Relaxed structures from a DFT study of interstitial H near the interface of amorphous SiO2 on amorphous InGaZnO4 (model 2)

They can include metastable forms and reference structures, such as a clean host or a free molecule. Learned potentials proposed many of the starting structures, and made any amorphous part.

A periodic cell (Ga20HIn20O150Si35Zn20, charge -1), relaxed in HSE06:
246
Lattice="11 0 0 0 11 0 0 0 26.7144" pbc="T T T"
In 8.268 5.663 0.014
O 6.913 1.353 0.148
In 0.018 9.066 0.062
O 3.502 9.051 0.118
Zn 8.925 1.084 0.243
O 7.195 3.873 0.509
Zn 10.596 3.421 0.576
O 6.741 6.906 0.722
O 6.996 9.516 0.791
Zn 5.862 0.023 1
O 9.787 10.547 0.976
Ga 2.526 10.524 1.115
Zn 2.743 7.574 1.293
O 9.875 7.826 1.297
O 9.408 2.369 1.73
Zn 2.239 2.622 1.709
O 3.969 6.188 1.721
O 4.195 0.025 1.804
Zn 10.976 6.292 1.754
O 1.476 9.142 1.805
O 0.851 4.125 1.931
O 9.086 5.351 1.996
O 1.576 0.872 2.092
In 8.62 9.227 2.261
Zn 10.515 0.795 2.456
H 5.21 8.649 2.466
In 7.9 3.537 2.622
In 5.703 6.918 2.602
O 3.347 3.327 3.046
O 1.437 6.768 2.956
In 2.929 5.321 3.293
O 6.587 2.14 3.395
Ga 4.569 10.114 3.444
O 7.633 7.766 3.455
O 8.942 10.884 3.5
O 6.813 5.247 3.6
Ga 8.617 6.133 3.718
Ga 1.459 8.511 3.663
In 0.151 3.671 3.845
O 6.368 10.311 3.809
O 3.29 8.858 3.923
Zn 4.742 2.378 3.979
Zn 1.913 0.738 4.156
O 0.221 1.686 4.237
O 3.841 0.587 4.436
Ga 7.362 0.765 4.378
O 9.214 4.097 4.359
O 4.438 6.351 4.466
O 10.031 6.815 4.605
O 0.776 9.985 4.601
Zn 10.069 0.125 5.146
O 1.576 4.67 5.114
Zn 6.927 8.77 5.079
Ga 5.795 5.216 5.255
O 4.595 3.728 5.521
Ga 3.652 7.805 5.503
O 8.614 1.394 5.621
O 1.695 7.778 5.614
O 5.05 9.069 5.953
Ga 2.827 3.654 6.127
O 6.643 6.776 6.146
O 8.317 9.645 6.138
In 0.217 6.348 6.178
O 6.135 1.038 6.27
O 2.457 1.841 6.356
In 9.031 3.286 6.37
O 7.064 4.268 6.373
In 4.275 0.124 6.47
Ga 1.058 9.492 6.458
O 0.01 0.019 6.918
O 3.908 6.81 7.087
Zn 6.154 2.756 7.244
O 9.529 5.305 7.2
O 2.684 9.895 7.236
Zn 7.819 0.421 7.255
Ga 7.721 5.825 7.317
Ga 0.916 1.527 7.384
O 10.891 3.046 7.363
Zn 5.564 7.809 7.461
O 10.849 8.38 7.523
Ga 9.036 8.873 7.597
O 2.857 4.165 7.882
O 8.057 2.308 8.116
O 1.038 6.106 8.226
Ga 2.943 5.987 8.371
O 8.194 7.434 8.368
O 4.391 0.624 8.589
Zn 10.917 4.525 8.63
Zn 3.317 2.521 8.845
O 8.341 10.155 8.805
O 5.407 3.088 8.998
O 1.627 1.49 9.09
O 7.15 5.289 9.065
O 5.404 8.742 9.072
In 3.537 9.715 9.139
Ga 0.624 7.837 9.254
O 2.533 7.78 9.589
Ga 8.581 2.713 9.801
O 4.124 5.769 9.833
Ga 8.675 6.199 9.814
Ga 5.619 4.675 9.909
Zn 9.805 10.597 10.028
O 0.447 9.578 10.094
O 9.929 1.528 10.214
O 9.456 4.399 10.16
O 10.291 7.076 10.264
In 7.036 8.987 10.264
In 5.272 1.358 10.375
Ga 0.666 2 10.533
O 3.7 2.656 10.839
O 1.025 3.796 10.908
O 3.455 10.556 11.043
O 7.335 2.162 11.094
Ga 3.648 7.094 11.142
O 7.84 7.154 11.181
O 6.074 10.649 11.293
O 8.696 9.747 11.534
Ga 2.735 3.904 11.671
O 5.903 4.76 11.745
In 1.552 10.108 11.75
Zn 10.552 4.687 11.914
O 5.249 7.857 11.893
O 0.902 1.098 12.108
In 9.624 7.955 12.24
O 2.956 5.679 12.25
O 2.673 8.266 12.313
In 7.619 0.417 12.409
Zn 6.893 3.394 12.663
In 4.382 9.651 12.715
In 6.649 6.435 12.757
O 10.731 6.312 12.862
Zn 1.419 7.053 13.182
O 0.274 9.056 13.314
O 2.621 3.411 13.45
O 6.191 1.821 13.489
O 10.325 3.436 13.617
O 8.054 4.703 13.574
O 8.129 7.565 13.837
O 2.403 10.502 13.803
O 8.909 0.636 13.894
In 0.962 2.11 13.876
O 5.541 10.465 14.18
In 3.452 5.096 14.255
O 5.267 6.214 14.427
Si 1.111 9.853 14.485
Si 9.16 4.055 14.586
Si 5.597 0.974 14.741
O 0.134 0.051 15.015
O 2.155 6.5 15.081
O 4.157 1.553 15.221
Si 9.502 10.92 15.17
Si 8.146 8.062 15.371
O 9.001 9.414 15.392
O 8.315 2.974 15.456
O 4.014 8.225 15.637
O 1.632 2.454 15.727
Si 5.286 7.23 15.719
O 9.853 4.963 15.765
O 6.583 8.146 15.816
O 1.431 8.914 15.757
O 6.575 1.107 16.041
Si 2.506 7.76 16.048
Si 3.159 2.417 16.119
O 3.856 3.994 16.154
O 9.152 0.713 16.525
Si 7.964 1.797 16.493
O 8.792 7.144 16.514
O 5.082 6.218 16.969
Si 9.394 5.776 17.086
Si 4.654 4.732 17.416
O 2.524 7.478 17.624
O 3.176 1.946 17.653
O 5.937 3.881 17.793
O 7.934 2.349 18.009
O 8.286 4.983 17.956
O 10.564 6.157 18.139
O 0.768 0.763 18.398
Si 7.387 3.77 18.505
O 3.672 4.79 18.669
Si 2.039 1.749 18.771
Si 2.578 7.882 19.184
O 9.9 9.75 19.233
O 1.416 3.154 19.264
O 2.991 9.419 19.427
Si 10.876 0.031 19.548
Si 10.861 6.516 19.696
O 1.143 7.485 19.784
O 2.922 1.046 19.935
O 3.661 7.017 19.992
O 7.293 3.781 20.107
Si 3.8 5.428 20.157
O 9.934 1.108 20.327
O 9.702 7.406 20.409
O 0.116 5.111 20.477
Si 2.582 10.574 20.496
Si 9.313 8.969 20.574
O 0.986 10.497 20.614
Si 1.256 3.966 20.654
O 5.238 5.214 20.781
O 7.725 9.027 20.93
O 2.637 4.734 21.024
Si 6.48 4.39 21.366
Si 9.403 0.566 21.768
O 0.985 2.852 21.788
O 9.844 9.96 21.8
O 7.785 0.499 21.874
O 3.243 10.435 21.928
O 7.4 5.41 22.17
Si 7.278 9.967 22.208
O 5.87 3.201 22.265
O 5.691 9.809 22.308
O 10.03 1.507 22.911
Si 4.431 10.536 22.994
Si 0.451 2.247 23.181
O 8.828 7.359 23.301
O 4.903 1.028 23.365
O 9.656 4.971 23.372
Si 8.279 5.835 23.456
Si 5.308 2.56 23.617
O 7.903 9.686 23.682
O 1.355 1.183 24.015
O 3.939 3.266 24.17
O 0.465 3.458 24.23
O 0.954 5.976 24.338
Si 8.915 8.595 24.348
O 3.886 9.817 24.315
Si 10.777 4.875 24.505
O 6.443 2.749 24.759
O 7.522 5.562 24.818
O 10.35 9.083 24.818
O 3.223 7.29 24.873
Si 4.016 8.619 25.383
Si 2.08 6.297 25.458
O 5.605 8.335 25.477
Si 1.165 1.228 25.644
Si 3.451 3.434 25.701
O 8.193 8.064 25.719
O 2.788 4.88 25.901
O 10.177 4.887 26.028
O 10.734 1.775 26.148
O 2.334 2.321 26.232
O 1.52 10.775 26.244
Si 6.33 2.808 26.383
Si 6.809 8.24 26.527
O 4.726 3.073 26.661
O 1.324 6.988 26.709

A periodic cell (Ga20HIn20O150Si35Zn20, net moment 1 μB), relaxed in HSE06:
246
Lattice="11 0 0 0 11 0 0 0 26.7144" pbc="T T T"
In 10.923 9.136 0.042
O 6.906 1.318 0.063
O 3.441 9.105 0.071
Zn 8.922 1.117 0.178
O 7.167 3.825 0.509
Zn 10.632 3.406 0.567
O 6.716 6.796 0.672
Zn 5.862 0.006 0.893
O 6.813 9.356 0.943
O 9.694 10.569 0.991
Zn 2.585 7.647 1.145
Ga 2.492 10.572 1.104
O 9.866 7.849 1.307
O 9.408 2.36 1.701
Zn 2.284 2.683 1.712
Zn 10.954 6.274 1.692
O 4.216 0.009 1.762
O 1.418 9.2 1.804
O 0.863 4.139 1.919
O 9.069 5.335 1.985
O 4.02 6.736 1.987
O 1.615 0.936 2.102
In 8.585 9.207 2.29
Zn 10.482 0.805 2.452
In 7.908 3.458 2.632
In 5.931 6.676 2.604
O 3.553 3.507 2.831
O 1.445 6.791 2.88
H 3.796 8.047 3.001
In 2.945 5.396 3.334
O 6.584 2.042 3.38
O 7.59 7.668 3.458
Ga 4.591 10.344 3.458
O 8.931 10.834 3.548
Ga 1.415 8.499 3.634
O 3.505 8.788 3.609
O 6.825 5.105 3.653
Ga 8.717 6.048 3.763
O 6.363 10.201 3.775
Zn 4.772 2.486 3.939
In 0.172 3.701 3.853
Zn 1.877 0.811 4.203
O 0.164 1.697 4.202
Ga 7.336 0.702 4.44
O 9.222 4.143 4.361
O 3.82 0.659 4.459
O 4.492 6.346 4.514
O 10.105 6.886 4.574
O 0.901 10.002 4.597
O 1.64 4.689 5.092
Zn 6.905 8.695 5.135
Zn 10.071 0.146 5.155
Ga 5.8 5.175 5.331
O 4.581 3.704 5.521
O 1.821 7.799 5.509
O 8.616 1.4 5.63
Ga 3.705 7.715 5.614
O 4.99 9.05 5.934
O 8.299 9.615 6.136
O 6.16 0.981 6.244
Ga 2.825 3.644 6.165
In 0.242 6.372 6.193
O 6.663 6.768 6.163
O 2.419 1.825 6.315
In 9.056 3.284 6.394
O 7.066 4.246 6.418
In 4.264 0.151 6.522
Ga 1.094 9.521 6.468
O 0.02 0.025 6.894
O 9.549 5.303 7.171
O 3.983 6.73 7.155
Zn 7.863 0.405 7.291
Zn 6.202 2.701 7.298
Ga 7.748 5.816 7.346
O 2.704 9.885 7.265
Ga 0.917 1.529 7.417
O 10.917 3.057 7.37
Zn 5.613 7.792 7.516
O 10.899 8.365 7.466
Ga 9.066 8.86 7.591
O 2.857 4.139 7.916
O 8.082 2.292 8.132
O 1.066 6.113 8.219
Ga 2.961 5.96 8.436
O 8.229 7.422 8.363
O 4.409 0.636 8.606
Zn 10.945 4.53 8.656
O 8.396 10.142 8.801
Zn 3.344 2.521 8.899
O 5.434 3.075 9.027
O 1.654 1.477 9.1
O 7.169 5.297 9.085
O 5.449 8.791 9.067
In 3.559 9.718 9.182
Ga 0.664 7.846 9.266
O 2.572 7.762 9.593
Ga 8.606 2.71 9.825
Ga 8.702 6.205 9.838
Ga 5.652 4.662 9.942
O 4.145 5.745 9.877
Zn 9.841 10.592 10.048
O 0.509 9.596 10.065
O 9.965 1.528 10.194
O 9.481 4.405 10.16
O 10.314 7.103 10.256
In 7.059 8.992 10.305
In 5.288 1.353 10.429
Ga 0.695 2.003 10.548
O 3.717 2.657 10.869
O 1.05 3.804 10.898
O 7.365 2.164 11.114
O 3.49 10.572 11.071
Ga 3.679 7.086 11.179
O 7.866 7.159 11.195
O 6.107 10.648 11.317
O 8.734 9.756 11.544
Ga 2.751 3.913 11.694
O 5.928 4.758 11.769
In 1.575 10.115 11.765
Zn 10.578 4.682 11.932
O 5.279 7.865 11.9
O 0.922 1.1 12.12
O 2.974 5.684 12.279
In 9.647 7.961 12.266
O 2.695 8.271 12.318
In 7.645 0.419 12.441
Zn 6.92 3.394 12.691
In 6.677 6.433 12.78
In 4.396 9.646 12.757
O 10.759 6.319 12.855
Zn 1.444 7.054 13.205
O 0.301 9.064 13.322
O 6.205 1.819 13.497
O 2.626 3.415 13.465
O 10.345 3.448 13.619
O 8.081 4.721 13.568
O 8.149 7.583 13.846
O 2.433 10.497 13.815
O 8.965 0.677 13.89
In 0.971 2.112 13.894
O 5.581 10.464 14.198
In 3.47 5.091 14.283
O 5.285 6.219 14.436
Si 1.137 9.855 14.5
Si 9.18 4.071 14.588
Si 5.62 0.975 14.758
O 0.165 0.057 15.026
O 2.174 6.504 15.094
O 4.174 1.542 15.229
Si 9.529 10.95 15.175
O 8.322 2.994 15.448
Si 8.167 8.086 15.379
O 8.994 9.456 15.38
O 1.65 2.452 15.74
Si 5.306 7.229 15.734
O 4.035 8.226 15.652
O 9.871 4.98 15.762
O 6.608 8.139 15.836
O 1.45 8.915 15.77
O 6.601 1.122 16.052
Si 3.177 2.408 16.129
Si 2.526 7.762 16.065
O 3.88 3.982 16.159
O 9.184 0.747 16.528
Si 7.988 1.823 16.498
O 8.858 7.189 16.509
O 5.1 6.21 16.976
Si 9.406 5.798 17.078
Si 4.655 4.731 17.428
O 2.538 7.479 17.639
O 3.19 1.936 17.661
O 5.922 3.875 17.847
O 8.253 5.029 17.91
O 7.962 2.388 18.007
O 10.568 6.137 18.149
O 0.764 0.755 18.374
Si 7.399 3.802 18.503
O 3.638 4.81 18.651
Si 2.028 1.747 18.756
O 1.4 3.156 19.234
Si 2.569 7.885 19.198
O 9.884 9.738 19.204
O 2.983 9.423 19.44
Si 10.857 0.023 19.513
Si 10.857 6.513 19.7
O 1.127 7.497 19.785
O 2.892 1.052 19.941
O 3.636 7.015 20.023
O 7.354 3.833 20.109
Si 3.784 5.424 20.147
O 9.907 1.101 20.283
O 9.686 7.396 20.406
O 0.12 5.112 20.488
Si 9.291 8.96 20.543
Si 2.548 10.58 20.492
Si 1.252 3.956 20.631
O 0.952 10.493 20.596
O 5.238 5.207 20.733
O 7.698 9.014 20.889
O 2.64 4.704 21.02
Si 6.486 4.417 21.339
Si 9.366 0.562 21.718
O 7.748 0.499 21.818
O 0.971 2.826 21.75
O 9.801 9.956 21.775
O 3.183 10.452 21.941
Si 7.237 9.97 22.145
O 5.884 3.213 22.226
O 7.351 5.461 22.178
O 5.647 9.821 22.228
O 9.992 1.496 22.869
Si 4.413 10.555 22.951
Si 0.419 2.22 23.128
O 4.903 1.041 23.329
O 8.812 7.379 23.332
O 9.607 4.971 23.361
Si 8.248 5.861 23.451
Si 5.307 2.573 23.566
O 7.824 9.695 23.641
O 1.317 1.159 23.979
O 3.934 3.28 24.119
O 0.426 3.429 24.183
O 0.942 5.931 24.283
Si 8.847 8.643 24.341
O 3.911 9.843 24.296
Si 10.75 4.847 24.463
O 6.437 2.771 24.718
O 7.494 5.596 24.822
O 3.158 7.321 24.844
O 10.277 9.16 24.808
Si 3.972 8.639 25.349
Si 2.053 6.275 25.4
O 5.541 8.28 25.496
Si 1.135 1.241 25.601
Si 3.44 3.426 25.646
O 8.137 8.159 25.741
O 2.822 4.898 25.884
O 10.181 4.859 26.003
O 10.704 1.782 26.117
O 2.305 2.335 26.172
O 1.462 10.798 26.249
Si 6.31 2.787 26.336
Si 6.745 8.177 26.536
O 4.707 3.044 26.613
In 8.277 5.574 26.699
O 1.262 6.932 26.655

A periodic cell (Ga20In20O150Si35Zn20), relaxed in r2SCAN:
245
Lattice="11 0 0 0 11 0 0 0 26.7144" pbc="T T T"
O 1.297 6.991 0.03
In 8.319 5.704 0.05
In 10.995 9.058 0.069
Zn 8.96 1.093 0.234
O 6.956 1.373 0.163
O 3.507 9.07 0.164
O 7.209 3.894 0.534
Zn 10.633 3.416 0.58
O 6.701 6.884 0.72
O 6.842 9.456 0.924
O 9.745 10.526 1.003
Zn 5.918 0.124 1.118
Ga 2.522 10.539 1.128
Zn 2.721 7.613 1.303
O 9.81 7.773 1.269
Zn 2.27 2.606 1.689
O 3.987 6.257 1.713
Zn 10.975 6.285 1.741
O 4.201 0.033 1.83
O 9.465 2.356 1.762
O 1.433 9.169 1.814
O 0.899 4.148 1.931
O 9.101 5.32 2.035
O 1.582 0.882 2.127
In 8.567 9.176 2.272
Zn 10.519 0.74 2.467
In 7.9 3.458 2.618
In 5.764 6.675 2.598
O 1.43 6.782 2.941
O 3.424 3.342 2.971
O 6.568 2.016 3.338
In 2.885 5.303 3.257
O 7.497 7.665 3.432
Ga 4.511 10.234 3.505
O 8.911 10.812 3.536
O 6.808 5.102 3.632
Ga 1.52 8.53 3.647
O 3.458 8.739 3.704
O 6.324 10.206 3.735
In 0.121 3.651 3.811
Ga 8.625 6.05 3.767
Zn 4.767 2.405 3.972
Zn 1.887 0.819 4.236
O 0.155 1.668 4.239
Ga 7.321 0.681 4.42
O 9.202 4.118 4.386
O 4.471 6.295 4.424
O 3.819 0.638 4.483
O 9.978 6.893 4.619
O 0.867 10.011 4.598
Zn 10.051 0.101 5.149
O 1.57 4.662 5.081
Zn 6.891 8.693 5.099
Ga 5.772 5.158 5.305
O 4.57 3.674 5.539
O 1.762 7.786 5.544
Ga 3.692 7.75 5.453
O 8.607 1.38 5.613
O 5.014 9.048 5.929
Ga 2.787 3.629 6.13
O 6.638 6.755 6.132
O 8.283 9.612 6.106
O 6.155 0.984 6.216
In 0.209 6.358 6.165
O 2.382 1.813 6.298
In 9.043 3.268 6.397
O 7.05 4.236 6.393
In 4.27 0.117 6.509
Ga 1.066 9.492 6.452
O 10.974 10.994 6.913
O 3.943 6.722 7.029
O 9.536 5.292 7.192
O 2.672 9.896 7.246
Zn 7.845 0.404 7.272
Zn 6.159 2.703 7.255
Ga 7.728 5.813 7.319
Ga 0.891 1.496 7.406
O 10.9 3.036 7.394
Zn 5.553 7.775 7.468
O 10.857 8.346 7.463
Ga 9.033 8.854 7.57
O 2.828 4.134 7.885
O 8.045 2.279 8.115
O 1.053 6.1 8.191
Ga 2.958 5.971 8.355
O 8.192 7.421 8.358
O 4.405 0.628 8.581
Zn 10.974 4.508 8.676
O 8.357 10.142 8.781
Zn 3.329 2.514 8.855
O 5.4 3.069 8.987
O 5.404 8.751 9.038
O 1.656 1.441 9.084
O 7.17 5.259 9.059
Ga 0.644 7.827 9.231
In 3.524 9.72 9.158
O 2.557 7.76 9.547
Ga 8.584 2.701 9.803
O 4.15 5.762 9.804
Ga 8.699 6.175 9.808
Ga 5.635 4.652 9.907
O 0.481 9.58 10.038
Zn 9.816 10.58 10.015
O 9.947 1.513 10.163
O 9.469 4.383 10.16
O 10.317 7.062 10.238
In 7.029 8.951 10.275
In 5.267 1.345 10.413
Ga 0.679 1.997 10.511
O 3.684 2.65 10.832
O 1.028 3.816 10.826
O 3.478 10.597 11.047
O 7.338 2.152 11.089
Ga 3.683 7.087 11.121
O 7.868 7.127 11.172
O 6.083 10.623 11.298
O 8.719 9.739 11.517
Ga 2.728 3.918 11.647
O 5.893 4.742 11.74
In 1.558 10.118 11.733
Zn 10.564 4.678 11.907
O 5.289 7.864 11.855
O 0.9 1.105 12.091
O 2.969 5.688 12.228
In 9.649 7.947 12.24
O 2.696 8.27 12.274
In 7.623 0.397 12.427
Zn 6.913 3.391 12.658
In 4.394 9.649 12.736
In 6.676 6.417 12.759
O 10.764 6.3 12.854
Zn 1.454 7.045 13.159
O 0.295 9.063 13.294
O 2.595 3.413 13.419
O 6.18 1.834 13.475
O 8.07 4.734 13.525
O 10.334 3.462 13.6
O 8.977 0.716 13.846
O 8.154 7.578 13.826
O 2.435 10.496 13.791
In 0.948 2.102 13.88
In 3.463 5.079 14.248
O 5.601 10.469 14.178
O 5.276 6.218 14.405
Si 1.133 9.854 14.475
Si 9.166 4.095 14.566
Si 5.61 0.985 14.744
O 0.165 0.068 14.994
O 2.164 6.5 15.067
Si 9.524 10.977 15.139
O 4.155 1.532 15.22
O 8.971 9.486 15.338
O 8.293 3.024 15.422
Si 8.162 8.102 15.355
O 4.021 8.234 15.614
O 1.635 2.47 15.727
O 9.846 5.008 15.746
Si 5.295 7.234 15.704
O 1.433 8.914 15.749
O 6.596 8.148 15.801
O 6.595 1.14 16.038
Si 2.514 7.761 16.041
Si 3.163 2.41 16.124
O 3.874 3.984 16.143
O 9.188 0.782 16.49
Si 7.982 1.85 16.481
O 8.854 7.225 16.505
O 5.089 6.219 16.953
Si 9.392 5.825 17.075
Si 4.648 4.738 17.416
O 2.538 7.492 17.621
O 3.172 1.947 17.66
O 5.917 3.881 17.84
O 8.236 5.056 17.911
O 7.97 2.41 17.995
O 10.556 6.158 18.151
O 0.753 0.768 18.397
Si 7.394 3.818 18.507
O 3.637 4.814 18.647
Si 2.024 1.758 18.774
Si 2.574 7.898 19.186
O 9.873 9.759 19.249
O 1.397 3.168 19.256
O 2.985 9.437 19.439
Si 10.858 0.04 19.553
Si 10.852 6.529 19.708
O 1.132 7.507 19.779
O 2.899 1.065 19.954
O 3.652 7.027 20
O 7.346 3.833 20.117
Si 3.793 5.434 20.144
O 9.922 1.123 20.339
O 9.689 7.411 20.432
O 0.114 5.126 20.498
Si 2.563 10.588 20.51
Si 9.294 8.975 20.596
O 0.965 10.501 20.623
Si 1.252 3.974 20.652
O 5.245 5.211 20.742
O 2.643 4.729 21.025
O 7.703 9.031 20.962
Si 6.489 4.416 21.364
Si 9.386 0.579 21.78
O 0.983 2.853 21.787
O 9.824 9.97 21.826
O 7.763 0.519 21.884
O 3.21 10.456 21.955
O 7.367 5.445 22.213
Si 7.247 9.99 22.223
O 5.879 3.22 22.263
O 5.659 9.827 22.333
O 10.02 1.514 22.93
Si 4.402 10.565 23.015
Si 0.449 2.248 23.178
O 4.885 1.058 23.384
O 9.635 4.983 23.399
O 8.81 7.387 23.351
Si 8.262 5.859 23.49
Si 5.314 2.587 23.618
O 7.867 9.723 23.708
O 1.361 1.184 24.016
O 3.95 3.31 24.186
O 0.468 3.459 24.237
O 0.945 5.985 24.357
Si 8.88 8.64 24.378
O 3.853 9.863 24.353
Si 10.774 4.874 24.513
O 6.456 2.77 24.766
O 10.326 9.127 24.834
O 7.524 5.598 24.874
O 3.186 7.322 24.91
Si 3.988 8.652 25.403
Si 2.062 6.303 25.485
O 5.574 8.338 25.476
Si 1.171 1.224 25.641
Si 3.46 3.449 25.718
O 8.158 8.153 25.774
O 2.78 4.891 25.947
O 10.201 4.88 26.056
O 10.738 1.77 26.162
O 2.341 2.32 26.243
O 1.514 10.773 26.26
Si 6.35 2.83 26.388
Si 6.75 8.248 26.552
O 4.74 3.081 26.679
